Relaxed structures: MgScNi

The outermost plane of Mg on both faces of a (001) film of MgScNi was replaced by Zn, Cd or In. The film has 12 atoms in its cell. They relaxed, at the in-plane lattice that an earlier step gave it.

A (001) film of MgScNi, about 8 Å thick (on the ordered crystal's own axes), relaxed in PBEsol:
12
Lattice="8.8746 -0.0002 0 -0.6251 3.2718 0 0 0 18.6599" pbc="T T F"
Mg 5.16 0.986 6.411
Ni 7.776 1.486 6.504
Sc 1.207 0.231 6.576
Mg 3.05 2.278 8.339
Ni 0.44 1.78 8.364
Sc 6.841 3.003 8.356
Sc 1.408 0.269 10.304
Mg 5.199 0.993 10.321
Ni 7.81 1.492 10.296
Sc 7.043 3.041 12.084
Ni 0.474 1.786 12.156
Mg 3.09 2.286 12.249

A (001) film of MgScNi, about 8 Å thick (on the ordered crystal's own axes), relaxed in r2SCAN:
12
Lattice="8.8746 -0.0002 0 -0.6251 3.2718 0 0 0 18.6599" pbc="T T F"
Mg 5.119 0.978 6.354
Ni 7.767 1.484 6.473
Sc 1.225 0.234 6.556
Mg 3.068 2.282 8.323
Sc 6.817 2.998 8.336
Ni 0.436 1.779 8.358
Sc 1.432 0.274 10.324
Mg 5.182 0.99 10.337
Ni 7.814 1.493 10.302
Sc 7.024 3.038 12.104
Ni 0.483 1.788 12.187
Mg 3.131 2.294 12.306

A (001) film of MgScNi, about 8 Å thick (on the ordered crystal's own axes), with Zn for the outermost Mg, relaxed in PBEsol:
12
Lattice="8.8746 -0.0002 0 -0.6251 3.2718 0 0 0 18.8387" pbc="T T F"
Sc 1.081 0.207 6.638
Ni 7.648 1.461 6.625
Zn 5.279 1.009 7.099
Mg 3.05 2.278 8.336
Ni 0.428 1.777 8.419
Sc 6.837 3.002 8.516
Sc 1.412 0.27 10.323
Ni 7.822 1.494 10.42
Mg 5.199 0.993 10.502
Zn 2.97 2.263 11.74
Ni 0.601 1.811 12.213
Sc 7.168 3.065 12.201

A (001) film of MgScNi, about 8 Å thick (on the ordered crystal's own axes), with Zn for the outermost Mg, relaxed in r2SCAN:
12
Lattice="8.8746 -0.0002 0 -0.6251 3.2718 0 0 0 18.8387" pbc="T T F"
Sc 1.112 0.212 6.622
Ni 7.652 1.462 6.584
Zn 5.265 1.006 7.039
Mg 3.069 2.282 8.331
Ni 0.432 1.778 8.414
Sc 6.825 3 8.493
Sc 1.424 0.272 10.346
Ni 7.818 1.494 10.425
Mg 5.18 0.99 10.507
Zn 2.984 2.266 11.8
Sc 7.138 3.059 12.217
Ni 0.597 1.81 12.255

A (001) film of MgScNi, about 8 Å thick (on the ordered crystal's own axes), with Cd for the outermost Mg, relaxed in PBEsol:
12
Lattice="8.8746 -0.0002 0 -0.6251 3.2718 0 0 0 18.8387" pbc="T T F"
Ni 7.771 1.485 6.574
Sc 1.191 0.228 6.658
Cd 5.166 0.987 6.774
Ni 0.439 1.78 8.446
Mg 3.032 2.275 8.401
Sc 6.859 3.006 8.451
Sc 1.39 0.266 10.388
Mg 5.218 0.997 10.437
Ni 7.81 1.492 10.392
Cd 3.084 2.285 12.064
Sc 7.058 3.044 12.181
Ni 0.479 1.787 12.264

A (001) film of MgScNi, about 8 Å thick (on the ordered crystal's own axes), with Cd for the outermost Mg, relaxed in r2SCAN:
12
Lattice="8.8746 -0.0002 0 -0.6251 3.2718 0 0 0 18.8387" pbc="T T F"
Ni 7.773 1.485 6.537
Sc 1.218 0.233 6.636
Cd 5.14 0.982 6.693
Ni 0.441 1.78 8.441
Mg 3.048 2.278 8.391
Sc 6.843 3.003 8.428
Sc 1.407 0.269 10.411
Mg 5.201 0.994 10.447
Ni 7.809 1.492 10.398
Cd 3.11 2.29 12.146
Sc 7.032 3.039 12.202
Ni 0.477 1.787 12.302

A (001) film of MgScNi, about 8 Å thick (on the ordered crystal's own axes), with In for the outermost Mg, relaxed in PBEsol:
12
Lattice="8.8746 -0.0002 0 -0.6251 3.2718 0 0 0 18.8387" pbc="T T F"
Ni 7.742 1.479 6.575
Sc 1.228 0.235 6.661
In 5.126 0.979 6.73
Ni 0.444 1.78 8.436
Sc 6.876 3.009 8.45
Mg 3.02 2.273 8.472
Sc 1.373 0.262 10.389
Mg 5.23 0.999 10.366
Ni 7.806 1.491 10.403
In 3.124 2.292 12.109
Sc 7.021 3.037 12.177
Ni 0.507 1.792 12.264

A (001) film of MgScNi, about 8 Å thick (on the ordered crystal's own axes), with In for the outermost Mg, relaxed in r2SCAN:
12
Lattice="8.8746 -0.0002 0 -0.6251 3.2718 0 0 0 18.8387" pbc="T T F"
Ni 7.746 1.48 6.537
Sc 1.269 0.242 6.654
In 5.094 0.973 6.675
Ni 0.448 1.781 8.429
Sc 6.864 3.007 8.424
Mg 3.036 2.276 8.483
Sc 1.386 0.265 10.415
Mg 5.213 0.996 10.355
Ni 7.802 1.49 10.409
In 3.156 2.299 12.163
Sc 6.981 3.029 12.185
Ni 0.503 1.792 12.302
